Relaxed structures from a DFT study of HfBr4 adsorbed on bare Ru(0001)

They can include metastable forms and reference structures, such as a clean host or a free molecule. Learned potentials proposed many of the starting structures, and made any amorphous part.

A slab (Br4HfRu64), relaxed in r2SCAN+rVV10 with the first 32 atoms held:
69
Lattice="10.788 0 0 -5.394 9.3427 0 0 0 27" pbc="T T F"
Ru 0 1.557 5
Ru 2.697 1.557 5
Ru 5.394 1.557 5
Ru 8.091 1.557 5
Ru -1.349 3.893 5
Ru 1.349 3.893 5
Ru 4.045 3.893 5
Ru 6.743 3.893 5
Ru -2.697 6.229 5
Ru 0 6.229 5
Ru 2.697 6.229 5
Ru 5.394 6.229 5
Ru -4.045 8.564 5
Ru -1.349 8.564 5
Ru 1.349 8.564 5
Ru 4.045 8.564 5
Ru 1.349 0.779 7.126
Ru 4.045 0.779 7.126
Ru 6.743 0.779 7.126
Ru 9.44 0.779 7.126
Ru 0 3.114 7.126
Ru 2.697 3.114 7.126
Ru 5.394 3.114 7.126
Ru 8.091 3.114 7.126
Ru -1.349 5.45 7.126
Ru 1.349 5.45 7.126
Ru 4.045 5.45 7.126
Ru 6.743 5.45 7.126
Ru -2.697 7.786 7.126
Ru 0 7.786 7.126
Ru 2.697 7.786 7.126
Ru 5.394 7.786 7.126
Ru -0.004 1.563 9.194
Ru 5.41 1.553 9.247
Ru 4.051 3.886 9.25
Ru -2.694 6.213 9.206
Ru 0.009 6.225 9.239
Ru 2.709 6.23 9.24
Ru 2.712 1.538 9.257
Ru 8.091 1.547 9.259
Ru -1.337 3.886 9.258
Ru 1.355 3.891 9.25
Ru 6.749 3.885 9.261
Ru 5.409 6.231 9.254
Ru -4.035 8.562 9.281
Ru -1.334 8.576 9.255
Ru 1.361 8.559 9.261
Ru 4.065 8.558 9.279
Ru 1.334 0.848 11.34
Ru 6.766 0.777 11.29
Ru 9.419 0.789 11.311
Ru 0.014 3.117 11.297
Ru 2.709 3.148 11.278
Ru 5.416 3.133 11.285
Ru 8.067 3.11 11.283
Ru -1.352 5.432 11.286
Ru 4.038 5.425 11.284
Ru 6.732 5.407 11.285
Ru 1.388 5.458 11.282
Ru -2.636 7.738 11.327
Ru 0.043 7.769 11.309
Ru 2.687 7.779 11.291
Ru 4.071 0.819 11.375
Ru 5.371 7.733 11.373
Hf -3.383 8.934 13.434
Br -1.407 6.91 13.536
Br 0.055 1.62 13.554
Br 4.01 1.161 14.039
Br 5.435 7.316 14.011

A slab (Br4HfRu64), relaxed in r2SCAN+rVV10 with the first 32 atoms held:
69
Lattice="10.788 0 0 -5.394 9.3427 0 0 0 27" pbc="T T F"
Ru 0 1.557 5
Ru 2.697 1.557 5
Ru 5.394 1.557 5
Ru 8.091 1.557 5
Ru -1.349 3.893 5
Ru 1.349 3.893 5
Ru 4.045 3.893 5
Ru 6.743 3.893 5
Ru -2.697 6.229 5
Ru 0 6.229 5
Ru 2.697 6.229 5
Ru 5.394 6.229 5
Ru -4.045 8.564 5
Ru -1.349 8.564 5
Ru 1.349 8.564 5
Ru 4.045 8.564 5
Ru 1.349 0.779 7.126
Ru 4.045 0.779 7.126
Ru 6.743 0.779 7.126
Ru 9.44 0.779 7.126
Ru 0 3.114 7.126
Ru 2.697 3.114 7.126
Ru 5.394 3.114 7.126
Ru 8.091 3.114 7.126
Ru -1.349 5.45 7.126
Ru 1.349 5.45 7.126
Ru 4.045 5.45 7.126
Ru 6.743 5.45 7.126
Ru -2.697 7.786 7.126
Ru 0 7.786 7.126
Ru 2.697 7.786 7.126
Ru 5.394 7.786 7.126
Ru -0.004 1.566 9.227
Ru 2.708 1.556 9.25
Ru 5.41 1.56 9.207
Ru 1.359 3.883 9.247
Ru 0.008 6.223 9.249
Ru 2.707 6.222 9.245
Ru -1.348 8.557 9.232
Ru 4.049 8.559 9.247
Ru 8.099 1.559 9.252
Ru -1.339 3.889 9.269
Ru 4.057 3.884 9.263
Ru 6.758 3.894 9.261
Ru -2.69 6.217 9.253
Ru 5.396 6.217 9.254
Ru -4.024 8.545 9.25
Ru 1.356 8.564 9.253
Ru 1.301 0.74 11.284
Ru 4.113 0.777 11.296
Ru 6.725 0.775 11.292
Ru 9.422 0.785 11.297
Ru 2.698 3.142 11.347
Ru 5.416 3.111 11.298
Ru 8.077 3.119 11.296
Ru 0.021 3.152 11.329
Ru -1.347 5.432 11.286
Ru 4.056 5.447 11.291
Ru 6.735 5.42 11.295
Ru 1.35 5.477 11.289
Ru 0.027 7.809 11.293
Ru 2.675 7.771 11.287
Ru 5.373 7.761 11.3
Ru -2.659 7.766 11.357
Br 5.39 9.335 13.428
Hf 2.945 0.873 13.53
Br 1.512 3.246 13.661
Br -2.344 7.627 13.958
Br 4.589 1.697 15.213

A slab (Br4HfRu64), relaxed in rev-vdW-DF2 with the first 32 atoms held:
69
Lattice="10.8452 0 0 -5.4226 9.3922 0 0 0 27.1431" pbc="T T F"
Ru 0 1.565 5.026
Ru 2.711 1.565 5.026
Ru 5.423 1.565 5.026
Ru 8.134 1.565 5.026
Ru -1.356 3.914 5.026
Ru 1.356 3.914 5.026
Ru 4.066 3.914 5.026
Ru 6.779 3.914 5.026
Ru -2.711 6.262 5.026
Ru 0 6.262 5.026
Ru 2.711 6.262 5.026
Ru 5.423 6.262 5.026
Ru -4.066 8.609 5.026
Ru -1.356 8.609 5.026
Ru 1.356 8.609 5.026
Ru 4.066 8.609 5.026
Ru 1.356 0.783 7.164
Ru 4.066 0.783 7.164
Ru 6.779 0.783 7.164
Ru 9.49 0.783 7.164
Ru 0 3.131 7.164
Ru 2.711 3.131 7.164
Ru 5.423 3.131 7.164
Ru 8.134 3.131 7.164
Ru -1.356 5.479 7.164
Ru 1.356 5.479 7.164
Ru 4.066 5.479 7.164
Ru 6.779 5.479 7.164
Ru -2.711 7.827 7.164
Ru 0 7.827 7.164
Ru 2.711 7.827 7.164
Ru 5.423 7.827 7.164
Ru 8.129 1.572 9.245
Ru 0.014 1.548 9.304
Ru 2.727 1.561 9.296
Ru 5.421 1.556 9.305
Ru -1.35 3.911 9.298
Ru 1.359 3.907 9.296
Ru 4.072 3.908 9.307
Ru 6.788 3.908 9.305
Ru 5.425 6.246 9.254
Ru -2.704 6.259 9.288
Ru 0.01 6.263 9.288
Ru 2.725 6.265 9.302
Ru -4.053 8.621 9.301
Ru -1.344 8.606 9.307
Ru 1.372 8.604 9.326
Ru 4.077 8.608 9.327
Ru 2.731 3.15 11.346
Ru 5.398 3.128 11.344
Ru 0.011 3.165 11.341
Ru 4.056 5.435 11.347
Ru -1.316 5.485 11.345
Ru 1.345 5.454 11.345
Ru 6.774 5.458 11.349
Ru 1.377 0.822 11.435
Ru 4.089 0.781 11.351
Ru 6.755 0.792 11.373
Ru 9.479 0.85 11.397
Ru 8.147 3.137 11.36
Ru -2.667 7.812 11.372
Ru -0.013 7.819 11.352
Ru 2.688 7.777 11.432
Ru 5.474 7.784 11.382
Hf 4.735 8.983 13.506
Br 8.147 1.611 13.603
Br 6.759 6.962 13.585
Br 1.322 1.161 14.102
Br 2.759 7.354 14.074

A slab (Br4HfRu64), relaxed in vdW-DF2 with the first 32 atoms held:
69
Lattice="11.1785 0 0 -5.5893 9.6809 0 0 0 27.9774" pbc="T T F"
Ru 0 1.613 5.181
Ru 2.795 1.613 5.181
Ru 5.589 1.613 5.181
Ru 8.384 1.613 5.181
Ru -1.398 4.034 5.181
Ru 1.398 4.034 5.181
Ru 4.191 4.034 5.181
Ru 6.987 4.034 5.181
Ru -2.795 6.455 5.181
Ru 0 6.455 5.181
Ru 2.795 6.455 5.181
Ru 5.589 6.455 5.181
Ru -4.191 8.874 5.181
Ru -1.398 8.874 5.181
Ru 1.398 8.874 5.181
Ru 4.191 8.874 5.181
Ru 1.398 0.807 7.384
Ru 4.191 0.807 7.384
Ru 6.987 0.807 7.384
Ru 9.782 0.807 7.384
Ru 0 3.227 7.384
Ru 2.795 3.227 7.384
Ru 5.589 3.227 7.384
Ru 8.384 3.227 7.384
Ru -1.398 5.647 7.384
Ru 1.398 5.647 7.384
Ru 4.191 5.647 7.384
Ru 6.987 5.647 7.384
Ru -2.795 8.068 7.384
Ru 0 8.068 7.384
Ru 2.795 8.068 7.384
Ru 5.589 8.068 7.384
Ru 8.385 1.617 9.532
Ru 5.597 6.442 9.532
Ru 0.018 1.595 9.598
Ru 2.808 1.614 9.578
Ru 5.593 1.609 9.589
Ru -1.392 4.029 9.577
Ru 1.402 4.032 9.587
Ru 4.197 4.027 9.587
Ru 7.001 4.035 9.606
Ru -2.791 6.449 9.576
Ru 0.012 6.454 9.568
Ru 2.808 6.463 9.592
Ru -4.19 8.89 9.592
Ru -1.39 8.869 9.589
Ru 1.421 8.87 9.596
Ru 4.207 8.876 9.647
Ru 4.224 0.807 11.692
Ru 6.947 0.81 11.683
Ru 5.579 3.215 11.692
Ru 8.381 3.22 11.703
Ru 0.027 3.276 11.684
Ru 2.812 3.251 11.692
Ru 1.39 5.63 11.691
Ru 4.18 5.604 11.681
Ru 6.981 5.644 11.703
Ru -1.365 5.665 11.689
Ru -2.738 8.059 11.684
Ru -0.014 8.066 11.691
Ru 1.44 0.833 11.788
Ru 9.774 0.876 11.779
Ru 2.763 8.039 11.788
Ru 5.644 8.024 11.768
Hf 4.933 9.28 13.994
Br 9.11 2.021 14.295
Br 6.438 6.902 14.28
Br 1.574 0.929 14.63
Br 2.707 7.944 14.624
